Relaxed surfaces of Zr4AlS8 (R-3m)

Miller indices refer to the conventional cell with roughly a = 7.2 Å, c = 17.6 Å. A slab's termination, or an adsorbate's site, needn't be the most stable one. Unless it was free, the lattice is the bulk crystal's, which may come from another functional.

A (0001) slab (4 Al, 32 S and 16 Zr atoms), relaxed in r2SCAN:
52
Lattice="7.1691 0 0 0 12.4173 0 0 0 27.2929" pbc="T T F"
Al 0 12.403 7.736
S 1.776 1.018 8.992
S 5.393 1.018 8.992
S 0 4.119 9.03
S 0 10.383 9.033
S 3.585 4.021 9.084
S 1.716 7.305 9.112
S 5.453 7.305 9.112
S 3.585 10.364 9.074
Zr 1.817 5.177 10.459
Zr 5.352 5.177 10.459
Zr 3.585 8.281 10.509
Zr 0 2.052 10.551
Zr 1.805 11.399 10.577
Zr 5.364 11.399 10.577
Zr 3.585 1.992 10.698
Zr 0 8.348 10.723
S 0 0.009 12.048
S 3.585 6.192 11.991
S 1.722 3.162 12.128
S 5.447 3.162 12.128
S 0 6.125 12.102
S 1.892 9.36 12.192
S 5.277 9.36 12.192
S 3.585 12.293 12.224
Al 0 4.159 13.614
Al 3.585 10.328 13.678
S 0 2.194 15.069
S 1.693 5.127 15.101
S 5.477 5.127 15.101
S 3.585 2.061 15.245
S 3.585 8.362 15.191
S 1.863 11.325 15.165
S 5.306 11.325 15.165
S 0 8.295 15.302
Zr 0 0.078 16.594
Zr 3.585 6.139 16.57
Zr 3.585 0.018 16.742
Zr 1.779 3.088 16.716
Zr 5.39 3.088 16.716
Zr 0 6.206 16.783
Zr 1.768 9.31 16.834
Zr 5.402 9.31 16.834
S 0 4.123 18.219
S 1.869 7.182 18.181
S 5.3 7.182 18.181
S 0 10.466 18.209
S 1.809 1.052 18.301
S 5.361 1.052 18.301
S 3.585 4.104 18.26
S 3.585 10.368 18.263
Al 3.585 2.084 19.557

A (0001) slab with H added as an adsorbate (4 Al, 1 H, 32 S and 16 Zr atoms), relaxed in r2SCAN with the first 35 atoms held:
53
Lattice="7.1691 0 0 0 12.4173 0 0 0 27.2929" pbc="T T F"
Al 0 12.403 6.486
S 1.776 1.018 7.742
S 5.393 1.018 7.742
S 3.585 4.021 7.834
S 0 4.119 7.78
S 0 10.383 7.783
S 3.585 10.364 7.824
S 1.716 7.305 7.862
S 5.453 7.305 7.862
Zr 1.817 5.177 9.209
Zr 5.352 5.177 9.209
Zr 0 2.052 9.301
Zr 3.585 8.281 9.259
Zr 1.805 11.399 9.327
Zr 5.364 11.399 9.327
Zr 3.585 1.992 9.448
Zr 0 8.348 9.473
S 3.585 6.192 10.741
S 0 0.009 10.798
S 1.722 3.162 10.878
S 5.447 3.162 10.878
S 0 6.125 10.852
S 1.892 9.36 10.942
S 5.277 9.36 10.942
S 3.585 12.293 10.974
Al 0 4.159 12.364
Al 3.585 10.328 12.428
S 0 2.194 13.819
S 1.693 5.127 13.851
S 5.477 5.127 13.851
S 3.585 8.362 13.941
S 1.863 11.325 13.915
S 5.306 11.325 13.915
S 3.585 2.061 13.995
S 0 8.295 14.052
Zr 0.001 0.112 15.347
Zr 3.585 6.105 15.317
Zr 3.585 0.011 15.48
Zr 1.772 3.094 15.463
Zr 5.397 3.093 15.463
Zr 0 6.201 15.537
Zr 1.768 9.306 15.583
Zr 5.401 9.306 15.583
S 1.869 7.175 16.921
S 5.301 7.175 16.921
S 0 10.457 16.946
S -0.001 4.122 16.982
S 3.585 10.368 17.013
S 1.768 1.022 17.079
S 5.4 1.022 17.079
S 3.585 4.159 17.054
Al 3.584 2.081 18.006
H 3.583 2.081 19.569

A (0001) slab (4 Al, 32 S and 16 Zr atoms), relaxed in HSE06+D4 with the first 35 atoms held:
52
Lattice="7.1691 0 0 0 12.4173 0 0 0 27.2929" pbc="T T F"
Al 0 12.403 6.486
S 1.776 1.018 7.742
S 5.393 1.018 7.742
S 3.585 4.021 7.834
S 0 4.119 7.78
S 0 10.383 7.783
S 3.585 10.364 7.824
S 1.716 7.305 7.862
S 5.453 7.305 7.862
Zr 1.817 5.177 9.209
Zr 5.352 5.177 9.209
Zr 0 2.052 9.301
Zr 3.585 8.281 9.259
Zr 1.805 11.399 9.327
Zr 5.364 11.399 9.327
Zr 3.585 1.992 9.448
Zr 0 8.348 9.473
S 3.585 6.192 10.741
S 0 0.009 10.798
S 1.722 3.162 10.878
S 5.447 3.162 10.878
S 0 6.125 10.852
S 1.892 9.36 10.942
S 5.277 9.36 10.942
S 3.585 12.293 10.974
Al 0 4.159 12.364
Al 3.585 10.328 12.428
S 0 2.194 13.819
S 1.693 5.127 13.851
S 5.477 5.127 13.851
S 3.585 8.362 13.941
S 1.863 11.325 13.915
S 5.306 11.325 13.915
S 3.585 2.061 13.995
S 0 8.295 14.052
Zr 0 0.11 15.318
Zr 3.585 6.102 15.291
Zr 1.776 3.083 15.449
Zr 5.393 3.083 15.449
Zr 3.585 0.024 15.471
Zr 0 6.196 15.519
Zr 1.766 9.309 15.563
Zr 5.403 9.309 15.563
S 0 4.12 16.939
S 1.878 7.183 16.886
S 5.291 7.183 16.886
S 0 10.468 16.912
S 1.811 1.039 17.003
S 5.358 1.039 17.003
S 3.585 4.107 16.958
S 3.585 10.368 16.971
Al 3.585 2.084 18.335

A (0001) slab with H added as an adsorbate (4 Al, 1 H, 32 S and 16 Zr atoms), relaxed in HSE06+D4 with the first 35 atoms held:
53
Lattice="7.1691 0 0 0 12.4173 0 0 0 27.2929" pbc="T T F"
Al 0 12.403 6.486
S 1.776 1.018 7.742
S 5.393 1.018 7.742
S 3.585 4.021 7.834
S 0 4.119 7.78
S 0 10.383 7.783
S 3.585 10.364 7.824
S 1.716 7.305 7.862
S 5.453 7.305 7.862
Zr 1.817 5.177 9.209
Zr 5.352 5.177 9.209
Zr 0 2.052 9.301
Zr 3.585 8.281 9.259
Zr 1.805 11.399 9.327
Zr 5.364 11.399 9.327
Zr 3.585 1.992 9.448
Zr 0 8.348 9.473
S 3.585 6.192 10.741
S 0 0.009 10.798
S 1.722 3.162 10.878
S 5.447 3.162 10.878
S 0 6.125 10.852
S 1.892 9.36 10.942
S 5.277 9.36 10.942
S 3.585 12.293 10.974
Al 0 4.159 12.364
Al 3.585 10.328 12.428
S 0 2.194 13.819
S 1.693 5.127 13.851
S 5.477 5.127 13.851
S 3.585 8.362 13.941
S 1.863 11.325 13.915
S 5.306 11.325 13.915
S 3.585 2.061 13.995
S 0 8.295 14.052
Zr -0.001 0.166 15.336
Zr 3.584 6.018 15.31
Zr 3.582 0.009 15.447
Zr 1.776 3.081 15.447
Zr 5.393 3.081 15.444
Zr 7.168 6.183 15.52
Zr 1.768 9.295 15.556
Zr 5.402 9.297 15.556
S 7.168 4.112 16.949
S 1.875 7.161 16.868
S 5.293 7.162 16.868
S 7.168 10.453 16.888
S 1.763 0.984 17.035
S 5.396 0.985 17.035
S 3.585 4.164 17.033
S 3.585 10.362 16.965
Al 3.578 2.087 17.928
H 3.574 2.052 19.492
